Relaxed crystal structures

SrGaN (P4/nmm), relaxed in r2SCAN:
{"group": "P4/nmm", "origin": 2, "cell": {"a": 3.805, "c": 7.743}, "sites": [["Sr", "2c", 0.25, 0.25, 0.6566], ["Ga", "2c", 0.25, 0.25, 0.0813], ["N", "2c", 0.25, 0.25, 0.3188]]}

Ca3GaN (Pm-3m), relaxed in r2SCAN:
{"group": "Pm-3m", "cell": {"a": 4.852}, "sites": [["Ca", "3c", 0, 0.5, 0.5], ["Ga", "1a", 0, 0, 0], ["N", "1b", 0.5, 0.5, 0.5]]}

Ga3HfN4 (P3m1), relaxed in r2SCAN:
{"group": "P3m1", "cell": {"a": 3.22, "c": 10.481}, "sites": [["N", "1b", "1/3", "2/3", 0], ["Hf", "1a", 0, 0, 0.1499], ["N", "1c", "2/3", "1/3", 0.2501], ["Ga", "1c", "2/3", "1/3", 0.4328], ["N", "1b", "1/3", "2/3", 0.4959], ["Ga", "1b", "1/3", "2/3", 0.6792], ["N", "1c", "2/3", "1/3", 0.7434], ["Ga", "1c", "2/3", "1/3", 0.9255]]}

ScGa3N4 (P3m1), relaxed in r2SCAN:
{"group": "P3m1", "cell": {"a": 3.195, "c": 10.487}, "sites": [["N", "1b", "1/3", "2/3", 0], ["Sc", "1a", 0, 0, 0.1646], ["N", "1c", "2/3", "1/3", 0.2495], ["Ga", "1c", "2/3", "1/3", 0.4314], ["N", "1b", "1/3", "2/3", 0.4965], ["Ga", "1b", "1/3", "2/3", 0.6793], ["N", "1c", "2/3", "1/3", 0.7438], ["Ga", "1c", "2/3", "1/3", 0.9265]]}

Na2Ga3N3 (P3m1), relaxed in r2SCAN:
{"group": "P3m1", "cell": {"a": 3.212, "c": 27.792}, "sites": [["N", "1b", "1/3", "2/3", 0], ["Ga", "1c", "2/3", "1/3", 0.0248], ["N", "1c", "2/3", "1/3", 0.0955], ["Ga", "1b", "1/3", "2/3", 0.1173], ["N", "1b", "1/3", "2/3", 0.1881], ["Ga", "1c", "2/3", "1/3", 0.2101], ["N", "1c", "2/3", "1/3", 0.2809], ["Ga", "1b", "1/3", "2/3", 0.3029], ["N", "1b", "1/3", "2/3", 0.3737], ["Ga", "1c", "2/3", "1/3", 0.3957], ["N", "1c", "2/3", "1/3", 0.4666], ["Ga", "1b", "1/3", "2/3", 0.4904], ["Na", "1a", 0, 0, 0.5849], ["Na", "1b", "1/3", "2/3", 0.7033], ["Na", "1c", "2/3", "1/3", 0.8194], ["Na", "1a", 0, 0, 0.943]]}

Na4Ga7N6 (P3m1), relaxed in r2SCAN:
{"group": "P3m1", "cell": {"a": 3.199, "c": 30.235}, "sites": [["N", "1b", "1/3", "2/3", 0], ["Ga", "1c", "2/3", "1/3", 0.0232], ["N", "1c", "2/3", "1/3", 0.088], ["Ga", "1b", "1/3", "2/3", 0.1084], ["N", "1b", "1/3", "2/3", 0.1734], ["Ga", "1c", "2/3", "1/3", 0.1939], ["N", "1c", "2/3", "1/3", 0.2588], ["Ga", "1b", "1/3", "2/3", 0.2794], ["N", "1b", "1/3", "2/3", 0.3443], ["Ga", "1c", "2/3", "1/3", 0.3649], ["N", "1c", "2/3", "1/3", 0.4298], ["Ga", "1b", "1/3", "2/3", 0.4514], ["Ga", "1b", "1/3", "2/3", 0.5361], ["Na", "1a", 0, 0, 0.6191], ["Na", "1b", "1/3", "2/3", 0.7267], ["Na", "1c", "2/3", "1/3", 0.8336], ["Na", "1a", 0, 0, 0.948]]}

Na6Ga19N18 (P3m1), relaxed in r2SCAN:
{"group": "P3m1", "cell": {"a": 3.194, "c": 67.71}, "sites": [["N", "1b", "1/3", "2/3", 0], ["Ga", "1c", "2/3", "1/3", 0.0105], ["N", "1c", "2/3", "1/3", 0.0393], ["Ga", "1b", "1/3", "2/3", 0.0486], ["N", "1b", "1/3", "2/3", 0.0775], ["Ga", "1c", "2/3", "1/3", 0.0868], ["N", "1c", "2/3", "1/3", 0.1157], ["Ga", "1b", "1/3", "2/3", 0.125], ["N", "1b", "1/3", "2/3", 0.1539], ["Ga", "1c", "2/3", "1/3", 0.1632], ["N", "1c", "2/3", "1/3", 0.1921], ["Ga", "1b", "1/3", "2/3", 0.2014], ["N", "1b", "1/3", "2/3", 0.2303], ["Ga", "1c", "2/3", "1/3", 0.2396], ["N", "1c", "2/3", "1/3", 0.2685], ["Ga", "1b", "1/3", "2/3", 0.2778], ["N", "1b", "1/3", "2/3", 0.3067], ["Ga", "1c", "2/3", "1/3", 0.316], ["N", "1c", "2/3", "1/3", 0.3449], ["Ga", "1b", "1/3", "2/3", 0.3542], ["N", "1b", "1/3", "2/3", 0.3831], ["Ga", "1c", "2/3", "1/3", 0.3924], ["N", "1c", "2/3", "1/3", 0.4213], ["Ga", "1b", "1/3", "2/3", 0.4306], ["N", "1b", "1/3", "2/3", 0.4595], ["Ga", "1c", "2/3", "1/3", 0.4688], ["N", "1c", "2/3", "1/3", 0.4977], ["Ga", "1b", "1/3", "2/3", 0.507], ["N", "1b", "1/3", "2/3", 0.5359], ["Ga", "1c", "2/3", "1/3", 0.5452], ["N", "1c", "2/3", "1/3", 0.5741], ["Ga", "1b", "1/3", "2/3", 0.5834], ["N", "1b", "1/3", "2/3", 0.6123], ["Ga", "1c", "2/3", "1/3", 0.6216], ["N", "1c", "2/3", "1/3", 0.6505], ["Ga", "1b", "1/3", "2/3", 0.6603], ["Ga", "1b", "1/3", "2/3", 0.6981], ["Na", "1a", 0, 0, 0.735], ["Na", "1b", "1/3", "2/3", 0.7831], ["Na", "1a", 0, 0, 0.8304], ["Na", "1b", "1/3", "2/3", 0.8779], ["Na", "1c", "2/3", "1/3", 0.9254], ["Na", "1a", 0, 0, 0.9769]]}

Na8Ga26N25 (P3m1), relaxed in r2SCAN:
{"group": "P3m1", "cell": {"a": 3.193, "c": 92.303}, "sites": [["N", "1b", "1/3", "2/3", 0], ["Ga", "1c", "2/3", "1/3", 0.0077], ["N", "1c", "2/3", "1/3", 0.0289], ["Ga", "1b", "1/3", "2/3", 0.0357], ["N", "1b", "1/3", "2/3", 0.0569], ["Ga", "1c", "2/3", "1/3", 0.0637], ["N", "1c", "2/3", "1/3", 0.0849], ["Ga", "1b", "1/3", "2/3", 0.0918], ["N", "1b", "1/3", "2/3", 0.1129], ["Ga", "1c", "2/3", "1/3", 0.1198], ["N", "1c", "2/3", "1/3", 0.141], ["Ga", "1b", "1/3", "2/3", 0.1478], ["N", "1b", "1/3", "2/3", 0.169], ["Ga", "1c", "2/3", "1/3", 0.1759], ["N", "1c", "2/3", "1/3", 0.1971], ["Ga", "1b", "1/3", "2/3", 0.2039], ["N", "1b", "1/3", "2/3", 0.2251], ["Ga", "1c", "2/3", "1/3", 0.232], ["N", "1c", "2/3", "1/3", 0.2531], ["Ga", "1b", "1/3", "2/3", 0.26], ["N", "1b", "1/3", "2/3", 0.2812], ["Ga", "1c", "2/3", "1/3", 0.2881], ["N", "1c", "2/3", "1/3", 0.3092], ["Ga", "1b", "1/3", "2/3", 0.3161], ["N", "1b", "1/3", "2/3", 0.3373], ["Ga", "1c", "2/3", "1/3", 0.3445], ["Ga", "1c", "2/3", "1/3", 0.3722], ["Ga", "1c", "2/3", "1/3", 0.3999], ["N", "1b", "1/3", "2/3", 0.4072], ["Ga", "1b", "1/3", "2/3", 0.4283], ["N", "1c", "2/3", "1/3", 0.4352], ["Ga", "1c", "2/3", "1/3", 0.4564], ["N", "1b", "1/3", "2/3", 0.4632], ["Ga", "1b", "1/3", "2/3", 0.4844], ["N", "1c", "2/3", "1/3", 0.4913], ["Ga", "1c", "2/3", "1/3", 0.5125], ["N", "1b", "1/3", "2/3", 0.5193], ["Ga", "1b", "1/3", "2/3", 0.5405], ["N", "1c", "2/3", "1/3", 0.5474], ["Ga", "1c", "2/3", "1/3", 0.5685], ["N", "1b", "1/3", "2/3", 0.5754], ["Ga", "1b", "1/3", "2/3", 0.5966], ["N", "1c", "2/3", "1/3", 0.6034], ["Ga", "1c", "2/3", "1/3", 0.6246], ["N", "1b", "1/3", "2/3", 0.6315], ["Ga", "1b", "1/3", "2/3", 0.6527], ["N", "1c", "2/3", "1/3", 0.6595], ["Ga", "1c", "2/3", "1/3", 0.6807], ["N", "1b", "1/3", "2/3", 0.6875], ["Ga", "1b", "1/3", "2/3", 0.7087], ["N", "1c", "2/3", "1/3", 0.7164], ["Na", "1a", 0, 0, 0.7332], ["Na", "1b", "1/3", "2/3", 0.771], ["Na", "1a", 0, 0, 0.8061], ["Na", "1b", "1/3", "2/3", 0.8409], ["Na", "1a", 0, 0, 0.8755], ["Na", "1b", "1/3", "2/3", 0.9103], ["Na", "1c", "2/3", "1/3", 0.9454], ["Na", "1a", 0, 0, 0.9832]]}

Na4Ga3N3 (P3m1), relaxed in r2SCAN:
{"group": "P3m1", "cell": {"a": 3.241, "c": 40.567}, "sites": [["N", "1b", "1/3", "2/3", 0], ["Ga", "1c", "2/3", "1/3", 0.0168], ["N", "1c", "2/3", "1/3", 0.0652], ["Ga", "1b", "1/3", "2/3", 0.0798], ["N", "1b", "1/3", "2/3", 0.1284], ["Ga", "1c", "2/3", "1/3", 0.1431], ["N", "1c", "2/3", "1/3", 0.1916], ["Ga", "1b", "1/3", "2/3", 0.2064], ["N", "1b", "1/3", "2/3", 0.2549], ["Ga", "1c", "2/3", "1/3", 0.2697], ["N", "1c", "2/3", "1/3", 0.3183], ["Ga", "1b", "1/3", "2/3", 0.3343], ["Na", "1a", 0, 0, 0.3987], ["Na", "1b", "1/3", "2/3", 0.4799], ["Na", "1a", 0, 0, 0.5593], ["Na", "1b", "1/3", "2/3", 0.6381], ["Na", "1a", 0, 0, 0.7171], ["Na", "1b", "1/3", "2/3", 0.7963], ["Na", "1c", "2/3", "1/3", 0.8761], ["Na", "1a", 0, 0, 0.9609]]}

Na2Ga3N3 (P3m1), relaxed in r2SCAN:
{"group": "P3m1", "cell": {"a": 3.206, "c": 27.49}, "sites": [["N", "1b", "1/3", "2/3", 0], ["Ga", "1c", "2/3", "1/3", 0.0255], ["N", "1c", "2/3", "1/3", 0.0967], ["Ga", "1b", "1/3", "2/3", 0.1192], ["N", "1b", "1/3", "2/3", 0.1905], ["Ga", "1c", "2/3", "1/3", 0.2131], ["N", "1c", "2/3", "1/3", 0.2845], ["Ga", "1b", "1/3", "2/3", 0.3072], ["N", "1b", "1/3", "2/3", 0.3784], ["Ga", "1c", "2/3", "1/3", 0.4026], ["Ga", "1c", "2/3", "1/3", 0.4937], ["N", "1b", "1/3", "2/3", 0.5208], ["Na", "1a", 0, 0, 0.5775], ["Na", "1b", "1/3", "2/3", 0.7011], ["Na", "1c", "2/3", "1/3", 0.8169], ["Na", "1a", 0, 0, 0.9429]]}

Na9Ga25N25 (P3m1), relaxed in r2SCAN:
{"group": "P3m1", "cell": {"a": 3.199, "c": 92.767}, "sites": [["N", "1b", "1/3", "2/3", 0], ["Ga", "1c", "2/3", "1/3", 0.0076], ["N", "1c", "2/3", "1/3", 0.0287], ["Ga", "1b", "1/3", "2/3", 0.0354], ["N", "1b", "1/3", "2/3", 0.0565], ["Ga", "1c", "2/3", "1/3", 0.0633], ["N", "1c", "2/3", "1/3", 0.0844], ["Ga", "1b", "1/3", "2/3", 0.0912], ["N", "1b", "1/3", "2/3", 0.1123], ["Ga", "1c", "2/3", "1/3", 0.1191], ["N", "1c", "2/3", "1/3", 0.1401], ["Ga", "1b", "1/3", "2/3", 0.1469], ["N", "1b", "1/3", "2/3", 0.168], ["Ga", "1c", "2/3", "1/3", 0.1748], ["N", "1c", "2/3", "1/3", 0.1959], ["Ga", "1b", "1/3", "2/3", 0.2027], ["N", "1b", "1/3", "2/3", 0.2237], ["Ga", "1c", "2/3", "1/3", 0.2305], ["N", "1c", "2/3", "1/3", 0.2516], ["Ga", "1b", "1/3", "2/3", 0.2584], ["N", "1b", "1/3", "2/3", 0.2795], ["Ga", "1c", "2/3", "1/3", 0.2863], ["N", "1c", "2/3", "1/3", 0.3074], ["Ga", "1b", "1/3", "2/3", 0.3141], ["N", "1b", "1/3", "2/3", 0.3352], ["Ga", "1c", "2/3", "1/3", 0.342], ["N", "1c", "2/3", "1/3", 0.3631], ["Ga", "1b", "1/3", "2/3", 0.3699], ["N", "1b", "1/3", "2/3", 0.391], ["Ga", "1c", "2/3", "1/3", 0.3977], ["N", "1c", "2/3", "1/3", 0.4188], ["Ga", "1b", "1/3", "2/3", 0.4256], ["N", "1b", "1/3", "2/3", 0.4467], ["Ga", "1c", "2/3", "1/3", 0.4535], ["N", "1c", "2/3", "1/3", 0.4746], ["Ga", "1b", "1/3", "2/3", 0.4813], ["N", "1b", "1/3", "2/3", 0.5024], ["Ga", "1c", "2/3", "1/3", 0.5092], ["N", "1c", "2/3", "1/3", 0.5303], ["Ga", "1b", "1/3", "2/3", 0.5371], ["N", "1b", "1/3", "2/3", 0.5582], ["Ga", "1c", "2/3", "1/3", 0.565], ["N", "1c", "2/3", "1/3", 0.586], ["Ga", "1b", "1/3", "2/3", 0.5928], ["N", "1b", "1/3", "2/3", 0.6139], ["Ga", "1c", "2/3", "1/3", 0.6207], ["N", "1c", "2/3", "1/3", 0.6418], ["Ga", "1b", "1/3", "2/3", 0.649], ["Ga", "1b", "1/3", "2/3", 0.6761], ["N", "1c", "2/3", "1/3", 0.6842], ["Na", "1a", 0, 0, 0.701], ["Na", "1b", "1/3", "2/3", 0.7378], ["Na", "1a", 0, 0, 0.7725], ["Na", "1b", "1/3", "2/3", 0.8072], ["Na", "1a", 0, 0, 0.8417], ["Na", "1b", "1/3", "2/3", 0.8761], ["Na", "1a", 0, 0, 0.9109], ["Na", "1c", "2/3", "1/3", 0.9458], ["Na", "1a", 0, 0, 0.9832]]}

Na9Ga25N25 (P3m1), relaxed in PBEsol:
{"group": "P3m1", "cell": {"a": 3.197, "c": 92.441}, "sites": [["N", "1b", "1/3", "2/3", 0], ["Ga", "1c", "2/3", "1/3", 0.0077], ["N", "1c", "2/3", "1/3", 0.0288], ["Ga", "1b", "1/3", "2/3", 0.0356], ["N", "1b", "1/3", "2/3", 0.0568], ["Ga", "1c", "2/3", "1/3", 0.0636], ["N", "1c", "2/3", "1/3", 0.0847], ["Ga", "1b", "1/3", "2/3", 0.0916], ["N", "1b", "1/3", "2/3", 0.1127], ["Ga", "1c", "2/3", "1/3", 0.1195], ["N", "1c", "2/3", "1/3", 0.1407], ["Ga", "1b", "1/3", "2/3", 0.1475], ["N", "1b", "1/3", "2/3", 0.1687], ["Ga", "1c", "2/3", "1/3", 0.1755], ["N", "1c", "2/3", "1/3", 0.1967], ["Ga", "1b", "1/3", "2/3", 0.2035], ["N", "1b", "1/3", "2/3", 0.2246], ["Ga", "1c", "2/3", "1/3", 0.2315], ["N", "1c", "2/3", "1/3", 0.2526], ["Ga", "1b", "1/3", "2/3", 0.2594], ["N", "1b", "1/3", "2/3", 0.2806], ["Ga", "1c", "2/3", "1/3", 0.2874], ["N", "1c", "2/3", "1/3", 0.3086], ["Ga", "1b", "1/3", "2/3", 0.3154], ["N", "1b", "1/3", "2/3", 0.3366], ["Ga", "1c", "2/3", "1/3", 0.3434], ["N", "1c", "2/3", "1/3", 0.3645], ["Ga", "1b", "1/3", "2/3", 0.3714], ["N", "1b", "1/3", "2/3", 0.3925], ["Ga", "1c", "2/3", "1/3", 0.3994], ["N", "1c", "2/3", "1/3", 0.4205], ["Ga", "1b", "1/3", "2/3", 0.4273], ["N", "1b", "1/3", "2/3", 0.4485], ["Ga", "1c", "2/3", "1/3", 0.4553], ["N", "1c", "2/3", "1/3", 0.4765], ["Ga", "1b", "1/3", "2/3", 0.4833], ["N", "1b", "1/3", "2/3", 0.5045], ["Ga", "1c", "2/3", "1/3", 0.5113], ["N", "1c", "2/3", "1/3", 0.5324], ["Ga", "1b", "1/3", "2/3", 0.5393], ["N", "1b", "1/3", "2/3", 0.5604], ["Ga", "1c", "2/3", "1/3", 0.5673], ["N", "1c", "2/3", "1/3", 0.5884], ["Ga", "1b", "1/3", "2/3", 0.5952], ["N", "1b", "1/3", "2/3", 0.6164], ["Ga", "1c", "2/3", "1/3", 0.6233], ["N", "1c", "2/3", "1/3", 0.6444], ["Ga", "1b", "1/3", "2/3", 0.6516], ["Ga", "1b", "1/3", "2/3", 0.6786], ["N", "1c", "2/3", "1/3", 0.6867], ["Na", "1a", 0, 0, 0.7036], ["Na", "1b", "1/3", "2/3", 0.7398], ["Na", "1a", 0, 0, 0.7742], ["Na", "1b", "1/3", "2/3", 0.8086], ["Na", "1a", 0, 0, 0.8429], ["Na", "1b", "1/3", "2/3", 0.8772], ["Na", "1a", 0, 0, 0.9116], ["Na", "1c", "2/3", "1/3", 0.9463], ["Na", "1a", 0, 0, 0.9831]]}
